Relaxed crystal structures

InSn (R-3m), relaxed in r2SCAN:
{"group": "R-3m", "cell": {"a": 3.363, "c": 16.467}, "sites": [["Sn", "3a", 0, 0, 0], ["In", "3b", 0, 0, 0.5]]}

Sn (Fm-3m), no spin, relaxed in r2SCAN:
{"group": "Fm-3m", "cell": {"a": 4.781}, "sites": [["Sn", "4a", 0, 0, 0]]}

InGa (P4/mmm), no spin, relaxed in r2SCAN:
{"group": "P4/mmm", "cell": {"a": 3.246, "c": 4.205}, "sites": [["Ga", "1a", 0, 0, 0], ["In", "1d", 0.5, 0.5, 0.5]]}
